Relaxed surfaces of MgNi4As2 (P42/mnm)

Miller indices refer to the conventional cell with roughly a = 7.1 Å, c = 3.6 Å. A slab's termination, or an adsorbate's site, needn't be the most stable one. Unless it was free, the lattice is the bulk crystal's, which may come from another functional.

A (211) slab (16 As, 8 Mg and 32 Ni atoms), relaxed in r2SCAN:
56
Lattice="8.0184 0 0 -3.3227 9.6549 0 0 0 23.076" pbc="T T F"
As 4.1 1.701 7.147
As 0.071 1.46 7.259
Ni 1.838 9.346 7.421
Ni 2.051 2.527 7.848
Ni 3.198 7.131 7.886
Mg 4.295 4.57 7.974
As 0.97 7.345 8.045
Mg -1.023 9.47 8.101
Ni -0.146 3.545 8.174
Ni 1.682 5.146 8.229
Ni -0.756 5.902 8.342
Ni 6.067 1.728 8.444
As 5.355 7.198 8.451
Ni 4.202 9.311 8.585
Ni 3.765 1.746 9.545
As 6.28 3.626 9.774
As 2.386 3.684 9.821
Ni 1.747 9.098 9.769
Mg 0.521 1.777 10.242
Ni 0.28 4.703 10.325
Mg 2.857 6.584 10.345
Ni 0.049 7.273 10.31
Ni 5.917 5.844 10.355
Ni -2.265 8.337 10.526
As -0.285 9.556 10.782
As 3.696 9.308 10.91
Ni 5.779 1.679 10.992
Ni 4.347 3.853 11.01
Ni 3.383 1.806 12.066
Ni 1.951 3.981 12.084
As 0.712 6.006 12.166
As 4.692 5.758 12.294
Ni -1.346 6.977 12.55
Mg 1.55 8.73 12.731
Ni -1.509 9.47 12.721
Ni 7.45 0.957 12.751
Mg -0.809 3.882 12.834
Ni 4.358 8.041 12.766
As 1.45 2.033 13.302
As 5.344 1.976 13.255
Ni 2.66 6.216 13.307
Ni 3.965 3.914 13.531
Ni 0.205 6.003 14.491
Ni 1.663 3.931 14.632
As -0.947 8.116 14.625
Ni -2.855 9.412 14.734
Ni 6.048 0.513 14.847
Ni -0.142 2.114 14.902
Mg 5.43 5.844 14.975
As 3.437 7.97 15.031
Mg 3.435 1.089 15.102
Ni 5.679 3.133 15.228
Ni 1.209 8.183 15.19
Ni 2.57 5.968 15.655
As -0.36 4.199 15.817
As 3.63 3.958 15.929

A (211) slab with H added as an adsorbate (16 As, 1 H, 8 Mg and 32 Ni atoms), relaxed in r2SCAN with the first 32 atoms held:
57
Lattice="8.0184 0 0 -3.3227 9.6549 0 0 0 23.076" pbc="T T F"
As 4.1 1.701 5.897
As 0.071 1.46 6.009
Ni 1.838 9.346 6.171
Ni 2.051 2.527 6.598
Ni 3.198 7.131 6.636
Mg 4.295 4.57 6.724
As 0.97 7.345 6.795
Ni -0.146 3.545 6.924
Mg -1.023 9.47 6.851
Ni 1.682 5.146 6.979
Ni -0.756 5.902 7.092
Ni 6.067 1.728 7.194
As 5.355 7.198 7.201
Ni 4.202 9.311 7.335
Ni 3.765 1.746 8.295
As 6.28 3.626 8.524
Ni 1.747 9.098 8.519
As 2.386 3.684 8.571
Mg 0.521 1.777 8.992
Ni 0.28 4.703 9.075
Ni 5.917 5.844 9.105
Mg 2.857 6.584 9.095
Ni 0.049 7.273 9.06
Ni -2.265 8.337 9.276
As -0.285 9.556 9.532
Ni 5.779 1.679 9.742
As 3.696 9.308 9.66
Ni 4.347 3.853 9.76
Ni 3.383 1.806 10.816
Ni 1.951 3.981 10.834
As 0.712 6.006 10.916
As 4.692 5.758 11.044
Ni -1.344 6.978 11.301
Ni 7.396 0.915 11.543
Ni 4.346 8.029 11.503
Mg 1.528 8.709 11.499
Ni -1.484 9.471 11.499
Mg -0.84 3.918 11.603
As 1.385 2.043 11.979
As 5.35 1.974 12.013
Ni 2.664 6.198 12.061
Ni 3.982 3.91 12.277
Ni 0.244 6.051 13.251
Ni 1.69 3.896 13.371
As -0.967 8.103 13.387
Ni -2.885 9.378 13.49
Ni 6.025 0.52 13.689
Ni -0.126 2.105 13.661
Mg 5.451 5.853 13.727
As 3.412 7.923 13.734
Mg 3.313 1.206 13.76
Ni 5.726 3.188 13.959
Ni 1.186 8.258 14.049
Ni 2.537 5.951 14.42
H 4.774 0.089 14.64
As -0.302 4.208 14.571
As 3.66 3.972 14.676

A (211) slab with H added as an adsorbate (16 As, 1 H, 8 Mg and 32 Ni atoms), relaxed in r2SCAN with the first 32 atoms held:
57
Lattice="8.0184 0 0 -3.3227 9.6549 0 0 0 23.076" pbc="T T F"
As 4.1 1.701 5.897
As 0.071 1.46 6.009
Ni 1.838 9.346 6.171
Ni 2.051 2.527 6.598
Ni 3.198 7.131 6.636
Mg 4.295 4.57 6.724
As 0.97 7.345 6.795
Ni -0.146 3.545 6.924
Mg -1.023 9.47 6.851
Ni 1.682 5.146 6.979
Ni -0.756 5.902 7.092
Ni 6.067 1.728 7.194
As 5.355 7.198 7.201
Ni 4.202 9.311 7.335
Ni 3.765 1.746 8.295
As 6.28 3.626 8.524
Ni 1.747 9.098 8.519
As 2.386 3.684 8.571
Mg 0.521 1.777 8.992
Ni 0.28 4.703 9.075
Ni 5.917 5.844 9.105
Mg 2.857 6.584 9.095
Ni 0.049 7.273 9.06
Ni -2.265 8.337 9.276
As -0.285 9.556 9.532
Ni 5.779 1.679 9.742
As 3.696 9.308 9.66
Ni 4.347 3.853 9.76
Ni 3.383 1.806 10.816
Ni 1.951 3.981 10.834
As 0.712 6.006 10.916
As 4.692 5.758 11.044
Ni -1.346 6.98 11.295
Ni 7.454 0.971 11.506
Ni 4.36 8.043 11.512
Mg 1.54 8.74 11.489
Ni -1.538 9.479 11.469
Mg -0.825 3.887 11.592
As 5.351 1.952 12.032
As 1.443 2.043 12.058
Ni 2.664 6.181 12.054
Ni 3.975 3.903 12.271
Ni 0.21 6.066 13.225
Ni 1.659 3.972 13.348
As -0.976 8.144 13.373
Ni -2.895 9.396 13.539
Ni 6.08 0.54 13.693
Ni -0.088 2.166 13.743
Mg 5.426 5.885 13.724
As 3.373 7.935 13.698
Mg 3.422 1.127 13.869
Ni 5.701 3.207 13.959
Ni 1.177 8.249 13.955
Ni 2.506 5.982 14.428
H 7.585 0.78 14.539
As -0.344 4.279 14.566
As 3.628 3.994 14.657

A (211) slab with H added as an adsorbate (16 As, 1 H, 8 Mg and 32 Ni atoms), relaxed in r2SCAN with the first 32 atoms held:
57
Lattice="8.0184 0 0 -3.3227 9.6549 0 0 0 23.076" pbc="T T F"
As 4.1 1.701 5.897
As 0.071 1.46 6.009
Ni 1.838 9.346 6.171
Ni 2.051 2.527 6.598
Ni 3.198 7.131 6.636
Mg 4.295 4.57 6.724
As 0.97 7.345 6.795
Ni -0.146 3.545 6.924
Mg -1.023 9.47 6.851
Ni 1.682 5.146 6.979
Ni -0.756 5.902 7.092
Ni 6.067 1.728 7.194
As 5.355 7.198 7.201
Ni 4.202 9.311 7.335
Ni 3.765 1.746 8.295
As 6.28 3.626 8.524
Ni 1.747 9.098 8.519
As 2.386 3.684 8.571
Mg 0.521 1.777 8.992
Ni 0.28 4.703 9.075
Ni 5.917 5.844 9.105
Mg 2.857 6.584 9.095
Ni 0.049 7.273 9.06
Ni -2.265 8.337 9.276
As -0.285 9.556 9.532
Ni 5.779 1.679 9.742
As 3.696 9.308 9.66
Ni 4.347 3.853 9.76
Ni 3.383 1.806 10.816
Ni 1.951 3.981 10.834
As 0.712 6.006 10.916
As 4.692 5.758 11.044
Ni -1.346 6.987 11.296
Ni 7.437 0.968 11.521
Ni 4.353 8.039 11.509
Mg 1.552 8.734 11.479
Ni -1.535 9.481 11.452
Mg -0.808 3.889 11.625
As 5.332 1.978 11.998
As 1.433 2.037 12.063
Ni 2.663 6.201 12.057
Ni 4.001 3.912 12.3
Ni 0.214 6.056 13.22
Ni 1.662 3.941 13.382
As -0.949 8.143 13.363
Ni -2.857 9.409 13.474
Ni 6.047 0.529 13.651
Ni -0.11 2.158 13.741
Mg 5.438 5.854 13.732
As 3.426 7.969 13.762
Mg 3.426 1.112 13.854
Ni 1.205 8.22 13.934
Ni 5.683 3.102 14.048
Ni 2.558 5.979 14.409
H 6.548 1.763 14.644
As -0.319 4.302 14.595
As 3.631 3.979 14.685

A (211) slab with H added as an adsorbate (16 As, 1 H, 8 Mg and 32 Ni atoms), relaxed in r2SCAN with the first 32 atoms held:
57
Lattice="8.0184 0 0 -3.3227 9.6549 0 0 0 23.076" pbc="T T F"
As 4.1 1.701 5.897
As 0.071 1.46 6.009
Ni 1.838 9.346 6.171
Ni 2.051 2.527 6.598
Ni 3.198 7.131 6.636
Mg 4.295 4.57 6.724
As 0.97 7.345 6.795
Ni -0.146 3.545 6.924
Mg -1.023 9.47 6.851
Ni 1.682 5.146 6.979
Ni -0.756 5.902 7.092
Ni 6.067 1.728 7.194
As 5.355 7.198 7.201
Ni 4.202 9.311 7.335
Ni 3.765 1.746 8.295
As 6.28 3.626 8.524
Ni 1.747 9.098 8.519
As 2.386 3.684 8.571
Mg 0.521 1.777 8.992
Ni 0.28 4.703 9.075
Ni 5.917 5.844 9.105
Mg 2.857 6.584 9.095
Ni 0.049 7.273 9.06
Ni -2.265 8.337 9.276
As -0.285 9.556 9.532
Ni 5.779 1.679 9.742
As 3.696 9.308 9.66
Ni 4.347 3.853 9.76
Ni 3.383 1.806 10.816
Ni 1.951 3.981 10.834
As 0.712 6.006 10.916
As 4.692 5.758 11.044
Ni -1.35 6.977 11.276
Mg 1.545 8.715 11.442
Ni 7.459 0.958 11.5
Ni 4.352 8.021 11.47
Ni -1.505 9.471 11.479
Mg -0.811 3.87 11.586
As 5.337 1.966 11.987
As 1.463 2.05 12.046
Ni 2.639 6.193 12.115
Ni 3.991 3.928 12.312
Ni 0.134 5.971 13.219
Ni 1.68 3.986 13.39
As -1.02 8.048 13.388
Ni -2.896 9.362 13.463
Ni 6.053 0.495 13.578
Ni -0.082 2.066 13.668
As 3.366 7.945 13.683
Mg 3.415 0.938 13.805
Mg 5.479 5.735 13.855
Ni 1.165 8.153 13.876
Ni 5.716 3 13.99
As -0.359 4.153 14.548
Ni 3.053 5.826 14.494
As 3.61 3.656 14.687
H 4.115 6.11 15.491

A (211) slab with CH3 added as an adsorbate (16 As, 1 C, 3 H, 8 Mg and 32 Ni atoms), relaxed in r2SCAN with the first 32 atoms held:
60
Lattice="8.0184 0 0 -3.3227 9.6549 0 0 0 23.076" pbc="T T F"
As 4.1 1.701 5.897
As 0.071 1.46 6.009
Ni 1.838 9.346 6.171
Ni 2.051 2.527 6.598
Ni 3.198 7.131 6.636
Mg 4.295 4.57 6.724
As 0.97 7.345 6.795
Ni -0.146 3.545 6.924
Mg -1.023 9.47 6.851
Ni 1.682 5.146 6.979
Ni -0.756 5.902 7.092
Ni 6.067 1.728 7.194
As 5.355 7.198 7.201
Ni 4.202 9.311 7.335
Ni 3.765 1.746 8.295
As 6.28 3.626 8.524
Ni 1.747 9.098 8.519
As 2.386 3.684 8.571
Mg 0.521 1.777 8.992
Ni 0.28 4.703 9.075
Ni 5.917 5.844 9.105
Mg 2.857 6.584 9.095
Ni 0.049 7.273 9.06
Ni -2.265 8.337 9.276
As -0.285 9.556 9.532
Ni 5.779 1.679 9.742
As 3.696 9.308 9.66
Ni 4.347 3.853 9.76
Ni 3.383 1.806 10.816
Ni 1.951 3.981 10.834
As 0.712 6.006 10.916
As 4.692 5.758 11.044
Ni -1.343 6.983 11.296
Ni 4.347 8.027 11.493
Mg 1.509 8.711 11.535
Ni -1.484 9.478 11.498
Ni 7.368 0.902 11.571
Mg -0.848 3.924 11.594
As 1.373 2.046 11.977
As 5.349 1.973 12.025
Ni 2.667 6.196 12.051
Ni 3.98 3.911 12.271
Ni 0.273 6.09 13.244
Ni 1.705 3.901 13.371
As -0.967 8.113 13.381
Ni -2.891 9.385 13.489
Mg 3.317 1.173 13.727
Ni -0.12 2.126 13.667
Mg 5.45 5.891 13.719
As 3.385 7.947 13.692
Ni 5.999 0.565 13.768
Ni 5.75 3.248 13.931
Ni 1.167 8.305 14.127
Ni 2.539 5.975 14.414
As -0.283 4.245 14.563
As 3.677 4.011 14.668
C 4.74 0.217 15.435
H 5.683 0.661 15.804
H 3.961 0.909 15.802
H 1.278 8.948 16.037

A (211) slab with CH3 added as an adsorbate (16 As, 1 C, 3 H, 8 Mg and 32 Ni atoms), relaxed in r2SCAN with the first 32 atoms held:
60
Lattice="8.0184 0 0 -3.3227 9.6549 0 0 0 23.076" pbc="T T F"
As 4.1 1.701 5.897
As 0.071 1.46 6.009
Ni 1.838 9.346 6.171
Ni 2.051 2.527 6.598
Ni 3.198 7.131 6.636
Mg 4.295 4.57 6.724
As 0.97 7.345 6.795
Ni -0.146 3.545 6.924
Mg -1.023 9.47 6.851
Ni 1.682 5.146 6.979
Ni -0.756 5.902 7.092
Ni 6.067 1.728 7.194
As 5.355 7.198 7.201
Ni 4.202 9.311 7.335
Ni 3.765 1.746 8.295
As 6.28 3.626 8.524
Ni 1.747 9.098 8.519
As 2.386 3.684 8.571
Mg 0.521 1.777 8.992
Ni 0.28 4.703 9.075
Ni 5.917 5.844 9.105
Mg 2.857 6.584 9.095
Ni 0.049 7.273 9.06
Ni -2.265 8.337 9.276
As -0.285 9.556 9.532
Ni 5.779 1.679 9.742
As 3.696 9.308 9.66
Ni 4.347 3.853 9.76
Ni 3.383 1.806 10.816
Ni 1.951 3.981 10.834
As 0.712 6.006 10.916
As 4.692 5.758 11.044
Ni -1.343 6.991 11.317
Ni 7.445 0.944 11.503
Ni 4.314 8.008 11.472
Ni -1.526 9.479 11.475
Mg -0.822 3.902 11.589
Mg 1.443 8.706 11.606
As 1.439 2.049 12.05
As 5.346 1.977 12.005
Ni 2.657 6.135 12.129
Ni 3.967 3.908 12.272
Ni 0.193 6.067 13.239
Ni 1.655 3.968 13.369
As -0.921 8.186 13.381
Ni -2.903 9.363 13.471
Ni 6.018 0.525 13.606
Ni -0.161 2.119 13.639
Mg 5.458 5.906 13.692
As 3.329 7.961 13.653
Mg 3.427 1.215 13.891
Ni 5.655 3.183 13.971
Ni 1.146 8.259 14.291
As -0.37 4.207 14.54
As 3.61 4.102 14.644
Ni 2.349 6.103 14.593
C 1.496 7.143 16.072
H 1.152 8.2 16.193
H 0.708 6.499 16.461
H 2.396 7.083 16.694
